Relaxed structures from a DFT study of these cases:
- a 2-atom Ru cluster on bare β-Mo2N(001)
- a single Ru adatom on bare β-Mo2N(001)
- a 3-atom Ru cluster on bare β-Mo2N(001)
- a 4-atom Ru cluster on bare β-Mo2N(001)
- a 5-atom Ru cluster on bare β-Mo2N(001)
- a 6-atom Ru cluster on bare β-Mo2N(001)

They can include metastable forms and reference structures, such as a clean host or a free molecule. Learned potentials proposed many of the starting structures, and made any amorphous part.

A slab (Mo64N32Ru4), relaxed in PBEsol with the first 48 atoms held:
100
Lattice="12.0144 0 0 0 12.0144 0 0 0 24.9" pbc="T T F"
Mo 3.004 0 2
Mo 9.011 0 2
Mo 0 3.004 2
Mo 6.007 3.004 2
Mo 3.004 6.007 2
Mo 9.011 6.007 2
Mo 0 9.011 2
Mo 6.007 9.011 2
N 4.505 1.502 2.11
N 10.513 1.502 2.11
N 1.502 4.505 2.11
N 7.509 4.505 2.11
N 4.505 7.509 2.11
N 10.513 7.509 2.11
N 1.502 10.513 2.11
N 7.509 10.513 2.11
Mo 0 0 2.221
Mo 6.007 0 2.221
Mo 3.004 3.004 2.221
Mo 9.011 3.004 2.221
Mo 0 6.007 2.221
Mo 6.007 6.007 2.221
Mo 3.004 9.011 2.221
Mo 9.011 9.011 2.221
Mo 1.502 1.502 3.975
Mo 7.509 1.502 3.975
Mo 4.505 4.505 3.975
Mo 10.513 4.505 3.975
Mo 1.502 7.509 3.975
Mo 7.509 7.509 3.975
Mo 4.505 10.513 3.975
Mo 10.513 10.513 3.975
N 3.004 0 4.085
N 9.011 0 4.085
N 0 3.004 4.085
N 6.007 3.004 4.085
N 3.004 6.007 4.085
N 9.011 6.007 4.085
N 0 9.011 4.085
N 6.007 9.011 4.085
Mo 4.505 1.502 4.196
Mo 10.513 1.502 4.196
Mo 1.502 4.505 4.196
Mo 7.509 4.505 4.196
Mo 4.505 7.509 4.196
Mo 10.513 7.509 4.196
Mo 1.502 10.513 4.196
Mo 7.509 10.513 4.196
N 4.502 4.522 6.044
N 1.518 7.506 6.044
N 7.501 7.522 6.04
N 4.518 10.505 6.04
Mo 6.012 0.006 6.133
N 1.494 1.478 6.083
N 7.495 1.522 6.069
Mo 3.004 3 6.133
N 10.489 4.497 6.083
Mo 5.993 6.047 6.118
Mo 12.011 6.008 6.133
Mo 3.044 8.996 6.118
Mo 9.017 9.016 6.133
N 10.533 10.498 6.069
Mo 3.038 0 6.241
Mo 5.98 3.018 6.239
Mo 8.916 3.098 6.177
Mo 9.011 6.042 6.241
Mo 3.054 6.058 6.239
Mo 0.014 8.984 6.239
Mo 0.095 11.919 6.177
Mo 8.94 11.943 6.221
Mo 0.007 3.011 6.305
Mo 6.018 9.022 6.27
Mo 10.38 1.37 7.85
Mo 4.515 1.495 7.923
Mo 4.505 7.509 7.944
Mo 10.505 7.519 7.923
Mo 7.502 10.505 7.946
Mo 7.435 4.449 8.043
Mo 1.54 4.543 8.029
Mo 4.516 4.557 8.01
Mo 1.554 7.519 8.01
Mo 7.513 7.48 8.009
Mo 1.445 10.439 8.043
Mo 4.476 10.517 8.009
Mo 7.421 1.512 8.097
Mo 1.688 1.595 8.085
Mo 10.606 4.692 8.084
Mo 10.523 10.424 8.097
N 3.133 3.063 8.295
N 6.008 6.043 8.303
N 0.059 6.136 8.295
N 3.04 9.012 8.303
N 8.978 8.993 8.288
N 5.989 11.982 8.288
N 7.485 3.042 9.35
Ru 11.973 2.962 9.275
N 0.039 10.489 9.35
Ru 11.772 0.383 9.513
Ru 9.394 2.761 9.513
Ru 10.907 1.895 11.141

A slab (Mo64N32Ru4, net moment 1.1 μB), relaxed in r2SCAN+rVV10 with the first 48 atoms held:
100
Lattice="12.0144 0 0 0 12.0144 0 0 0 24.9" pbc="T T F"
Mo 3.004 0 2
Mo 9.011 0 2
Mo 0 3.004 2
Mo 6.007 3.004 2
Mo 3.004 6.007 2
Mo 9.011 6.007 2
Mo 0 9.011 2
Mo 6.007 9.011 2
N 4.505 1.502 2.11
N 10.513 1.502 2.11
N 1.502 4.505 2.11
N 7.509 4.505 2.11
N 4.505 7.509 2.11
N 10.513 7.509 2.11
N 1.502 10.513 2.11
N 7.509 10.513 2.11
Mo 0 0 2.221
Mo 6.007 0 2.221
Mo 3.004 3.004 2.221
Mo 9.011 3.004 2.221
Mo 0 6.007 2.221
Mo 6.007 6.007 2.221
Mo 3.004 9.011 2.221
Mo 9.011 9.011 2.221
Mo 1.502 1.502 3.975
Mo 7.509 1.502 3.975
Mo 4.505 4.505 3.975
Mo 10.513 4.505 3.975
Mo 1.502 7.509 3.975
Mo 7.509 7.509 3.975
Mo 4.505 10.513 3.975
Mo 10.513 10.513 3.975
N 3.004 0 4.085
N 9.011 0 4.085
N 0 3.004 4.085
N 6.007 3.004 4.085
N 3.004 6.007 4.085
N 9.011 6.007 4.085
N 0 9.011 4.085
N 6.007 9.011 4.085
Mo 4.505 1.502 4.196
Mo 10.513 1.502 4.196
Mo 1.502 4.505 4.196
Mo 7.509 4.505 4.196
Mo 4.505 7.509 4.196
Mo 10.513 7.509 4.196
Mo 1.502 10.513 4.196
Mo 7.509 10.513 4.196
Mo 5.983 0.043 6.014
N 4.474 4.526 6.032
N 1.495 1.498 6.069
N 7.475 1.515 6.135
Mo 2.969 3.044 6.054
N 10.51 4.504 6.059
Mo 12.012 6.016 6.139
N 1.5 7.52 6.057
N 7.521 7.488 6.065
N 4.516 10.493 6.078
N 10.524 10.501 6.084
Mo 8.995 3.022 6.164
Mo 5.984 6.006 6.165
Mo 5.956 8.928 6.248
Mo 3.019 9.014 6.183
Mo 9.071 8.973 6.155
Mo 0.011 12.008 6.192
Mo 2.954 11.956 6.237
Mo 9.039 11.995 6.249
Mo 0.045 3.054 6.258
Mo 6.054 3.112 6.308
Mo 2.987 6.033 6.283
Mo 9.064 6.047 6.283
Mo 11.999 8.966 6.288
Mo 1.499 4.492 7.947
Mo 10.611 4.501 8.04
Mo 1.488 7.485 8.036
Mo 4.535 7.546 7.979
Mo 10.535 7.486 7.972
Mo 7.517 7.566 8.045
Mo 1.544 10.546 8.041
Mo 7.584 10.492 8.018
N 6.024 11.782 8.006
Mo 1.512 1.377 8.091
Mo 10.548 1.427 8.065
Mo 4.261 1.485 8.141
Mo 4.644 4.539 8.068
Mo 7.525 4.546 8.085
Mo 4.328 10.444 8.105
Mo 10.443 10.531 8.1
Mo 7.888 1.564 8.198
N 2.935 3.081 8.178
N 6.03 6.096 8.328
N 9.171 3.124 8.356
N 0.03 6.011 8.373
N 2.928 8.904 8.394
N 9.099 8.912 8.352
N 0.001 11.955 8.372
Ru 6.054 2.831 9.273
Ru 8.756 11.948 9.706
Ru 3.323 0.089 9.77
Ru 6.018 0.344 9.819

A slab (Mo64N32Ru4), relaxed in RPBE with the first 48 atoms held:
100
Lattice="12.0144 0 0 0 12.0144 0 0 0 24.9" pbc="T T F"
Mo 3.004 0 2
Mo 9.011 0 2
Mo 0 3.004 2
Mo 6.007 3.004 2
Mo 3.004 6.007 2
Mo 9.011 6.007 2
Mo 0 9.011 2
Mo 6.007 9.011 2
N 4.505 1.502 2.11
N 10.513 1.502 2.11
N 1.502 4.505 2.11
N 7.509 4.505 2.11
N 4.505 7.509 2.11
N 10.513 7.509 2.11
N 1.502 10.513 2.11
N 7.509 10.513 2.11
Mo 0 0 2.221
Mo 6.007 0 2.221
Mo 3.004 3.004 2.221
Mo 9.011 3.004 2.221
Mo 0 6.007 2.221
Mo 6.007 6.007 2.221
Mo 3.004 9.011 2.221
Mo 9.011 9.011 2.221
Mo 1.502 1.502 3.975
Mo 7.509 1.502 3.975
Mo 4.505 4.505 3.975
Mo 10.513 4.505 3.975
Mo 1.502 7.509 3.975
Mo 7.509 7.509 3.975
Mo 4.505 10.513 3.975
Mo 10.513 10.513 3.975
N 3.004 0 4.085
N 9.011 0 4.085
N 0 3.004 4.085
N 6.007 3.004 4.085
N 3.004 6.007 4.085
N 9.011 6.007 4.085
N 0 9.011 4.085
N 6.007 9.011 4.085
Mo 4.505 1.502 4.196
Mo 10.513 1.502 4.196
Mo 1.502 4.505 4.196
Mo 7.509 4.505 4.196
Mo 4.505 7.509 4.196
Mo 10.513 7.509 4.196
Mo 1.502 10.513 4.196
Mo 7.509 10.513 4.196
Mo 5.979 0.049 6.094
N 1.494 1.494 6.121
N 4.491 4.524 6.081
N 10.513 4.505 6.106
N 1.505 7.519 6.105
N 7.527 7.498 6.11
N 4.519 10.499 6.13
N 10.525 10.503 6.141
N 7.492 1.514 6.172
Mo 2.974 3.038 6.175
Mo 8.999 3.012 6.244
Mo 0.001 6.012 6.202
Mo 5.993 6.007 6.231
Mo 3.02 9.015 6.248
Mo 9.059 8.983 6.237
Mo 0.043 3.051 6.308
Mo 6.047 3.084 6.337
Mo 2.987 6.027 6.33
Mo 9.048 6.031 6.325
Mo 5.963 8.931 6.298
Mo 12.002 8.975 6.333
Mo 0.007 12.004 6.281
Mo 2.972 11.974 6.289
Mo 9.04 12 6.289
Mo 1.487 4.501 8.048
Mo 4.605 4.49 8.139
Mo 10.576 4.501 8.11
Mo 1.484 7.491 8.107
Mo 4.528 7.534 8.066
Mo 7.519 7.533 8.114
Mo 10.536 7.486 8.06
Mo 7.605 10.511 8.134
Mo 1.561 10.557 8.139
N 6.055 11.84 8.105
Mo 1.528 1.4 8.171
Mo 10.508 1.412 8.174
Mo 7.501 4.517 8.174
Mo 4.346 10.457 8.191
Mo 10.425 10.541 8.184
Mo 4.27 1.469 8.283
Mo 7.812 1.535 8.286
N 2.927 3.083 8.346
N 6.009 6.072 8.427
N 9.145 3.097 8.462
N 0.018 6.007 8.48
N 2.941 8.911 8.495
N 9.087 8.898 8.472
N 0.009 11.963 8.494
Ru 6.037 2.838 9.498
Ru 3.309 0.075 9.935
Ru 8.758 11.982 9.879
Ru 6.008 0.246 9.97

A slab (Mo64N32Ru4, net moment 2.3 μB), relaxed in r2SCAN+rVV10 with the first 48 atoms held:
100
Lattice="12.0144 0 0 0 12.0144 0 0 0 24.9" pbc="T T F"
Mo 3.004 0 2
Mo 9.011 0 2
Mo 0 3.004 2
Mo 6.007 3.004 2
Mo 3.004 6.007 2
Mo 9.011 6.007 2
Mo 0 9.011 2
Mo 6.007 9.011 2
N 4.505 1.502 2.11
N 10.513 1.502 2.11
N 1.502 4.505 2.11
N 7.509 4.505 2.11
N 4.505 7.509 2.11
N 10.513 7.509 2.11
N 1.502 10.513 2.11
N 7.509 10.513 2.11
Mo 0 0 2.221
Mo 6.007 0 2.221
Mo 3.004 3.004 2.221
Mo 9.011 3.004 2.221
Mo 0 6.007 2.221
Mo 6.007 6.007 2.221
Mo 3.004 9.011 2.221
Mo 9.011 9.011 2.221
Mo 1.502 1.502 3.975
Mo 7.509 1.502 3.975
Mo 4.505 4.505 3.975
Mo 10.513 4.505 3.975
Mo 1.502 7.509 3.975
Mo 7.509 7.509 3.975
Mo 4.505 10.513 3.975
Mo 10.513 10.513 3.975
N 3.004 0 4.085
N 9.011 0 4.085
N 0 3.004 4.085
N 6.007 3.004 4.085
N 3.004 6.007 4.085
N 9.011 6.007 4.085
N 0 9.011 4.085
N 6.007 9.011 4.085
Mo 4.505 1.502 4.196
Mo 10.513 1.502 4.196
Mo 1.502 4.505 4.196
Mo 7.509 4.505 4.196
Mo 4.505 7.509 4.196
Mo 10.513 7.509 4.196
Mo 1.502 10.513 4.196
Mo 7.509 10.513 4.196
Mo 3.027 2.98 5.886
Mo 11.945 6.075 6.042
N 1.504 1.498 6.099
N 7.51 1.495 6.062
N 4.507 4.501 6.1
N 10.508 4.505 6.073
N 1.501 7.512 6.074
N 7.501 7.516 6.064
N 4.51 10.509 6.062
N 10.502 10.519 6.064
Mo 12.007 0.002 6.181
Mo 11.917 2.893 6.25
Mo 9.018 3.019 6.181
Mo 6.005 6.016 6.181
Mo 2.988 9.004 6.182
Mo 8.987 9.036 6.153
Mo 6.025 11.998 6.153
Mo 6.02 3.002 6.295
Mo 9.012 6.03 6.288
Mo 3.115 6.106 6.25
Mo 6.029 9.041 6.296
Mo 11.99 9.009 6.29
Mo 3.002 11.998 6.295
Mo 8.981 11.994 6.297
N 3.035 2.969 7.892
Mo 10.488 7.533 7.945
Mo 4.488 1.518 7.967
Mo 7.472 1.496 8.047
Mo 7.519 4.491 7.978
Mo 7.526 7.509 8.048
Mo 1.516 10.502 7.978
Mo 7.505 10.515 7.975
Mo 10.51 10.497 8.048
Mo 4.509 10.55 8.047
Mo 1.382 1.438 8.143
Mo 10.551 1.553 8.058
Mo 10.627 4.407 8.126
Mo 1.508 4.497 8.053
Mo 4.569 4.624 8.144
Mo 1.599 7.392 8.127
Mo 4.455 7.471 8.058
N 11.916 6.105 8.15
N 8.967 2.991 8.326
N 3.016 9.054 8.326
N 6.087 6.047 8.376
N 8.978 9.043 8.361
N 11.974 11.934 8.376
N 6.023 11.998 8.36
Ru 0.234 3.236 9.709
Ru 2.774 5.774 9.706
Ru 2.822 3.188 9.856
Ru 1.449 4.56 11.345

A slab (Mo64N32Ru4), relaxed in RPBE with the first 48 atoms held:
100
Lattice="12.0144 0 0 0 12.0144 0 0 0 24.9" pbc="T T F"
Mo 3.004 0 2
Mo 9.011 0 2
Mo 0 3.004 2
Mo 6.007 3.004 2
Mo 3.004 6.007 2
Mo 9.011 6.007 2
Mo 0 9.011 2
Mo 6.007 9.011 2
N 4.505 1.502 2.11
N 10.513 1.502 2.11
N 1.502 4.505 2.11
N 7.509 4.505 2.11
N 4.505 7.509 2.11
N 10.513 7.509 2.11
N 1.502 10.513 2.11
N 7.509 10.513 2.11
Mo 0 0 2.221
Mo 6.007 0 2.221
Mo 3.004 3.004 2.221
Mo 9.011 3.004 2.221
Mo 0 6.007 2.221
Mo 6.007 6.007 2.221
Mo 3.004 9.011 2.221
Mo 9.011 9.011 2.221
Mo 1.502 1.502 3.975
Mo 7.509 1.502 3.975
Mo 4.505 4.505 3.975
Mo 10.513 4.505 3.975
Mo 1.502 7.509 3.975
Mo 7.509 7.509 3.975
Mo 4.505 10.513 3.975
Mo 10.513 10.513 3.975
N 3.004 0 4.085
N 9.011 0 4.085
N 0 3.004 4.085
N 6.007 3.004 4.085
N 3.004 6.007 4.085
N 9.011 6.007 4.085
N 0 9.011 4.085
N 6.007 9.011 4.085
Mo 4.505 1.502 4.196
Mo 10.513 1.502 4.196
Mo 1.502 4.505 4.196
Mo 7.509 4.505 4.196
Mo 4.505 7.509 4.196
Mo 10.513 7.509 4.196
Mo 1.502 10.513 4.196
Mo 7.509 10.513 4.196
Mo 3.026 2.981 5.956
N 1.502 1.497 6.147
N 7.513 1.5 6.11
N 4.51 4.505 6.147
N 10.509 4.505 6.125
Mo 11.958 6.064 6.15
N 1.502 7.513 6.125
N 7.504 7.517 6.116
N 4.507 10.509 6.11
N 10.504 10.518 6.116
Mo 8.984 9.037 6.227
Mo 6.023 11.999 6.206
Mo 12.009 -0.001 6.254
Mo 11.926 2.91 6.297
Mo 6.022 3.009 6.343
Mo 9.019 3.026 6.264
Mo 6.008 6.012 6.254
Mo 9.007 6.024 6.345
Mo 3.098 6.096 6.297
Mo 2.981 9.003 6.264
Mo 6.02 9.035 6.347
Mo 11.998 9.015 6.345
Mo 2.998 12 6.343
Mo 8.986 12.001 6.347
N 3.01 2.998 7.972
Mo 10.477 7.544 8.044
Mo 4.484 1.523 8.077
Mo 7.467 1.503 8.117
Mo 10.545 1.547 8.143
Mo 7.519 4.501 8.08
Mo 4.46 7.476 8.143
Mo 7.524 7.519 8.124
Mo 1.506 10.503 8.08
Mo 7.498 10.523 8.065
Mo 10.502 10.497 8.124
Mo 4.505 10.554 8.117
Mo 1.376 1.454 8.224
Mo 10.613 4.413 8.208
Mo 1.497 4.511 8.187
Mo 4.553 4.631 8.224
Mo 1.595 7.409 8.208
N 11.901 6.121 8.291
N 8.962 2.99 8.445
N 3.018 9.059 8.445
N 6.082 6.05 8.481
N 8.968 9.054 8.481
N 11.972 11.939 8.481
N 6.013 12.008 8.463
Ru 0.257 3.256 9.867
Ru 2.751 5.75 9.867
Ru 2.893 3.114 9.97
Ru 1.65 4.357 11.588

A slab (Mo64N32Ru5), relaxed in PBEsol with the first 48 atoms held:
101
Lattice="12.0144 0 0 0 12.0144 0 0 0 24.9" pbc="T T F"
Mo 3.004 0 2
Mo 9.011 0 2
Mo 0 3.004 2
Mo 6.007 3.004 2
Mo 3.004 6.007 2
Mo 9.011 6.007 2
Mo 0 9.011 2
Mo 6.007 9.011 2
N 4.505 1.502 2.11
N 10.513 1.502 2.11
N 1.502 4.505 2.11
N 7.509 4.505 2.11
N 4.505 7.509 2.11
N 10.513 7.509 2.11
N 1.502 10.513 2.11
N 7.509 10.513 2.11
Mo 0 0 2.221
Mo 6.007 0 2.221
Mo 3.004 3.004 2.221
Mo 9.011 3.004 2.221
Mo 0 6.007 2.221
Mo 6.007 6.007 2.221
Mo 3.004 9.011 2.221
Mo 9.011 9.011 2.221
Mo 1.502 1.502 3.975
Mo 7.509 1.502 3.975
Mo 4.505 4.505 3.975
Mo 10.513 4.505 3.975
Mo 1.502 7.509 3.975
Mo 7.509 7.509 3.975
Mo 4.505 10.513 3.975
Mo 10.513 10.513 3.975
N 3.004 0 4.085
N 9.011 0 4.085
N 0 3.004 4.085
N 6.007 3.004 4.085
N 3.004 6.007 4.085
N 9.011 6.007 4.085
N 0 9.011 4.085
N 6.007 9.011 4.085
Mo 4.505 1.502 4.196
Mo 10.513 1.502 4.196
Mo 1.502 4.505 4.196
Mo 7.509 4.505 4.196
Mo 4.505 7.509 4.196
Mo 10.513 7.509 4.196
Mo 1.502 10.513 4.196
Mo 7.509 10.513 4.196
Mo 9.028 3.018 5.938
Mo 5.991 11.999 5.937
N 1.502 1.502 6.048
N 7.509 1.502 6.039
N 7.509 7.509 6.048
Mo 2.992 3.04 6.145
N 4.492 4.519 6.072
N 10.521 4.514 6.06
Mo 5.97 6.019 6.145
N 1.502 7.509 6.057
Mo 9.048 8.998 6.145
N 4.497 10.504 6.06
N 10.527 10.499 6.072
Mo 0.012 11.978 6.145
Mo 5.992 3.017 6.207
Mo 12.008 6.001 6.176
Mo 3.011 9.017 6.176
Mo 9.026 12.002 6.207
Mo 0.054 3.053 6.254
Mo 2.998 6.013 6.277
Mo 9.062 6.063 6.254
Mo 0.005 9.004 6.277
Mo 5.956 8.956 6.254
Mo 2.949 11.964 6.254
Mo 1.501 1.502 8.019
Mo 4.574 1.547 8.023
Mo 10.445 1.458 8.023
N 9.109 3.104 7.951
Mo 7.464 4.437 8.023
Mo 1.505 4.507 7.971
Mo 1.501 7.509 8.027
Mo 4.503 7.508 7.971
Mo 7.507 7.51 8.018
Mo 10.514 7.511 7.971
Mo 1.5 10.512 7.97
Mo 7.554 10.579 8.023
N 5.909 11.915 7.951
Mo 7.508 1.502 8.078
Mo 4.61 4.402 8.086
Mo 10.576 4.568 8.063
Mo 4.442 10.451 8.063
Mo 10.408 10.617 8.085
N 2.951 3.026 8.289
N 5.984 6.06 8.289
N 9.033 8.958 8.289
N 0.052 11.992 8.289
N 0.041 6.048 8.37
N 2.962 8.97 8.371
Ru 8.809 0.199 9.751
Ru 6.208 2.804 9.752
Ru 6.27 0.264 9.913
Ru 8.748 2.739 9.914
Ru 7.51 1.501 11.55

A slab (Mo64N32Ru5), relaxed in PBEsol with the first 48 atoms held:
101
Lattice="12.0144 0 0 0 12.0144 0 0 0 24.9" pbc="T T F"
Mo 3.004 0 2
Mo 9.011 0 2
Mo 0 3.004 2
Mo 6.007 3.004 2
Mo 3.004 6.007 2
Mo 9.011 6.007 2
Mo 0 9.011 2
Mo 6.007 9.011 2
N 4.505 1.502 2.11
N 10.513 1.502 2.11
N 1.502 4.505 2.11
N 7.509 4.505 2.11
N 4.505 7.509 2.11
N 10.513 7.509 2.11
N 1.502 10.513 2.11
N 7.509 10.513 2.11
Mo 0 0 2.221
Mo 6.007 0 2.221
Mo 3.004 3.004 2.221
Mo 9.011 3.004 2.221
Mo 0 6.007 2.221
Mo 6.007 6.007 2.221
Mo 3.004 9.011 2.221
Mo 9.011 9.011 2.221
Mo 1.502 1.502 3.975
Mo 7.509 1.502 3.975
Mo 4.505 4.505 3.975
Mo 10.513 4.505 3.975
Mo 1.502 7.509 3.975
Mo 7.509 7.509 3.975
Mo 4.505 10.513 3.975
Mo 10.513 10.513 3.975
N 3.004 0 4.085
N 9.011 0 4.085
N 0 3.004 4.085
N 6.007 3.004 4.085
N 3.004 6.007 4.085
N 9.011 6.007 4.085
N 0 9.011 4.085
N 6.007 9.011 4.085
Mo 4.505 1.502 4.196
Mo 10.513 1.502 4.196
Mo 1.502 4.505 4.196
Mo 7.509 4.505 4.196
Mo 4.505 7.509 4.196
Mo 10.513 7.509 4.196
Mo 1.502 10.513 4.196
Mo 7.509 10.513 4.196
Mo 2.986 3.043 5.94
N 1.477 7.535 6.029
N 7.52 7.503 6.035
N 4.535 10.484 6.037
N 10.518 10.521 6.04
N 1.552 1.486 6.113
N 7.53 1.485 6.062
N 4.51 4.532 6.075
N 10.502 4.503 6.055
Mo 11.978 6.042 6.085
Mo 9.017 9.005 6.114
Mo 0.018 11.998 6.142
Mo 6.05 11.973 6.091
Mo 6.113 3.027 6.188
Mo 9.007 3.008 6.179
Mo 11.978 2.994 6.198
Mo 5.994 6.007 6.163
Mo 9.05 6.056 6.225
Mo 3.008 9.008 6.158
Mo 6.062 9.015 6.244
Mo 11.967 8.998 6.245
Mo 8.978 11.956 6.234
Mo 3.04 6.095 6.263
Mo 2.957 11.902 6.259
N 3.347 2.934 7.856
Mo 10.509 7.512 7.94
Mo 7.536 10.483 7.937
Mo 10.505 1.539 8.035
Mo 1.615 7.503 8.037
Mo 4.538 7.511 8.047
Mo 7.572 7.508 8.003
Mo 1.518 10.499 8.043
Mo 4.445 10.525 8.041
Mo 10.471 10.492 8.006
Mo 7.503 1.571 8.072
Mo 7.481 4.434 8.054
Mo 10.506 4.431 8.06
Mo 4.782 4.476 8.138
Mo 1.193 1.409 8.155
Mo 4.742 1.532 8.241
Mo 1.196 4.495 8.173
N 11.93 6.103 8.214
N 6.137 11.89 8.217
N 6.151 6.108 8.328
N 3.024 9.01 8.295
N 9.03 8.994 8.324
N 11.883 11.901 8.32
N 9.012 3 8.354
Ru 3.021 5.736 9.249
Ru 2.977 0.238 9.337
Ru 0.165 2.996 9.716
Ru 2.808 2.996 9.66
Ru 5.778 2.95 9.772

A slab (Mo64N32Ru5), relaxed in PBEsol with the first 48 atoms held:
101
Lattice="12.0144 0 0 0 12.0144 0 0 0 24.9" pbc="T T F"
Mo 3.004 0 2
Mo 9.011 0 2
Mo 0 3.004 2
Mo 6.007 3.004 2
Mo 3.004 6.007 2
Mo 9.011 6.007 2
Mo 0 9.011 2
Mo 6.007 9.011 2
N 4.505 1.502 2.11
N 10.513 1.502 2.11
N 1.502 4.505 2.11
N 7.509 4.505 2.11
N 4.505 7.509 2.11
N 10.513 7.509 2.11
N 1.502 10.513 2.11
N 7.509 10.513 2.11
Mo 0 0 2.221
Mo 6.007 0 2.221
Mo 3.004 3.004 2.221
Mo 9.011 3.004 2.221
Mo 0 6.007 2.221
Mo 6.007 6.007 2.221
Mo 3.004 9.011 2.221
Mo 9.011 9.011 2.221
Mo 1.502 1.502 3.975
Mo 7.509 1.502 3.975
Mo 4.505 4.505 3.975
Mo 10.513 4.505 3.975
Mo 1.502 7.509 3.975
Mo 7.509 7.509 3.975
Mo 4.505 10.513 3.975
Mo 10.513 10.513 3.975
N 3.004 0 4.085
N 9.011 0 4.085
N 0 3.004 4.085
N 6.007 3.004 4.085
N 3.004 6.007 4.085
N 9.011 6.007 4.085
N 0 9.011 4.085
N 6.007 9.011 4.085
Mo 4.505 1.502 4.196
Mo 10.513 1.502 4.196
Mo 1.502 4.505 4.196
Mo 7.509 4.505 4.196
Mo 4.505 7.509 4.196
Mo 10.513 7.509 4.196
Mo 1.502 10.513 4.196
Mo 7.509 10.513 4.196
Mo 3.04 2.967 5.906
Mo 11.978 6.044 5.906
N 1.502 1.498 6.07
N 7.513 1.494 6.054
N 4.509 4.505 6.07
N 10.509 4.506 6.07
N 1.501 7.512 6.07
N 7.505 7.516 6.054
Mo 8.991 9.031 6.138
N 4.513 10.509 6.054
N 10.505 10.516 6.054
Mo 6.027 11.994 6.138
Mo 12.011 0.01 6.175
Mo 11.921 2.91 6.221
Mo 9.021 3 6.175
Mo 5.997 6.011 6.175
Mo 3.097 6.101 6.221
Mo 3.008 9.001 6.175
Mo 6.019 3.001 6.265
Mo 8.999 6.009 6.264
Mo 6.031 9.034 6.264
Mo 12.012 9.023 6.264
Mo 3.006 12.002 6.265
Mo 8.987 11.991 6.264
Mo 4.51 1.497 7.946
N 3.086 2.922 7.912
N 11.932 6.089 7.912
Mo 10.508 7.514 7.946
Mo 7.488 1.496 8.023
Mo 1.502 4.505 7.994
Mo 7.509 4.505 7.962
Mo 7.53 7.515 8.023
Mo 1.502 10.512 7.962
Mo 4.511 10.533 8.023
Mo 7.509 10.513 7.958
Mo 10.507 10.492 8.023
Mo 1.393 1.504 8.104
Mo 10.584 1.573 8.068
Mo 10.514 4.397 8.104
Mo 4.504 4.614 8.104
Mo 4.434 7.437 8.068
Mo 1.61 7.507 8.103
N 8.942 2.979 8.331
N 6.077 6.032 8.331
N 8.979 9.043 8.321
N 3.028 9.08 8.331
N 11.99 11.945 8.331
N 6.04 11.982 8.321
Ru 0.196 3.2 9.72
Ru 2.807 5.811 9.72
Ru 2.744 3.262 9.873
Ru 0.259 5.748 9.873
Ru 1.502 4.505 11.491

A slab (Mo64N32Ru5, net moment 2.7 μB), relaxed in r2SCAN+rVV10 with the first 48 atoms held:
101
Lattice="12.0144 0 0 0 12.0144 0 0 0 24.9" pbc="T T F"
Mo 3.004 0 2
Mo 9.011 0 2
Mo 0 3.004 2
Mo 6.007 3.004 2
Mo 3.004 6.007 2
Mo 9.011 6.007 2
Mo 0 9.011 2
Mo 6.007 9.011 2
N 4.505 1.502 2.11
N 10.513 1.502 2.11
N 1.502 4.505 2.11
N 7.509 4.505 2.11
N 4.505 7.509 2.11
N 10.513 7.509 2.11
N 1.502 10.513 2.11
N 7.509 10.513 2.11
Mo 0 0 2.221
Mo 6.007 0 2.221
Mo 3.004 3.004 2.221
Mo 9.011 3.004 2.221
Mo 0 6.007 2.221
Mo 6.007 6.007 2.221
Mo 3.004 9.011 2.221
Mo 9.011 9.011 2.221
Mo 1.502 1.502 3.975
Mo 7.509 1.502 3.975
Mo 4.505 4.505 3.975
Mo 10.513 4.505 3.975
Mo 1.502 7.509 3.975
Mo 7.509 7.509 3.975
Mo 4.505 10.513 3.975
Mo 10.513 10.513 3.975
N 3.004 0 4.085
N 9.011 0 4.085
N 0 3.004 4.085
N 6.007 3.004 4.085
N 3.004 6.007 4.085
N 9.011 6.007 4.085
N 0 9.011 4.085
N 6.007 9.011 4.085
Mo 4.505 1.502 4.196
Mo 10.513 1.502 4.196
Mo 1.502 4.505 4.196
Mo 7.509 4.505 4.196
Mo 4.505 7.509 4.196
Mo 10.513 7.509 4.196
Mo 1.502 10.513 4.196
Mo 7.509 10.513 4.196
Mo 2.982 3.047 5.937
N 1.473 7.531 6.042
N 7.516 7.501 6.048
N 1.561 1.49 6.134
N 7.527 1.488 6.076
N 4.503 4.53 6.094
N 10.501 4.5 6.068
Mo 11.981 6.038 6.065
Mo 9.017 9.007 6.128
N 4.529 10.487 6.054
N 10.519 10.527 6.052
Mo 6.044 11.98 6.069
Mo 6.117 3.04 6.22
Mo 9.007 3.01 6.201
Mo 11.984 2.996 6.232
Mo 5.99 6.003 6.176
Mo 3.001 9.01 6.179
Mo 0.022 12.006 6.157
Mo 3.05 6.107 6.288
Mo 9.057 6.066 6.254
Mo 6.069 9.025 6.275
Mo 11.96 8.995 6.275
Mo 2.939 11.889 6.273
Mo 8.972 11.954 6.264
N 3.322 2.92 7.883
Mo 10.52 1.539 8.047
Mo 7.584 7.514 8.029
Mo 10.518 7.507 7.955
Mo 7.529 10.495 7.95
Mo 10.468 10.497 8.03
Mo 7.503 1.588 8.096
Mo 7.475 4.444 8.075
Mo 10.503 4.418 8.087
Mo 1.65 7.511 8.069
Mo 4.553 7.514 8.065
Mo 1.518 10.522 8.062
Mo 4.425 10.525 8.072
Mo 1.212 1.419 8.192
Mo 1.194 4.473 8.215
Mo 4.783 4.464 8.169
N 11.941 6.096 8.204
N 6.123 11.904 8.209
Mo 4.725 1.527 8.317
N 3.024 9.018 8.341
N 9.013 3 8.398
N 6.15 6.119 8.364
N 9.035 9.001 8.369
N 11.887 11.905 8.361
Ru 3.018 5.75 9.288
Ru 2.984 0.227 9.442
Ru 2.825 3.019 9.72
Ru 0.154 3.009 9.788
Ru 5.779 2.953 9.84
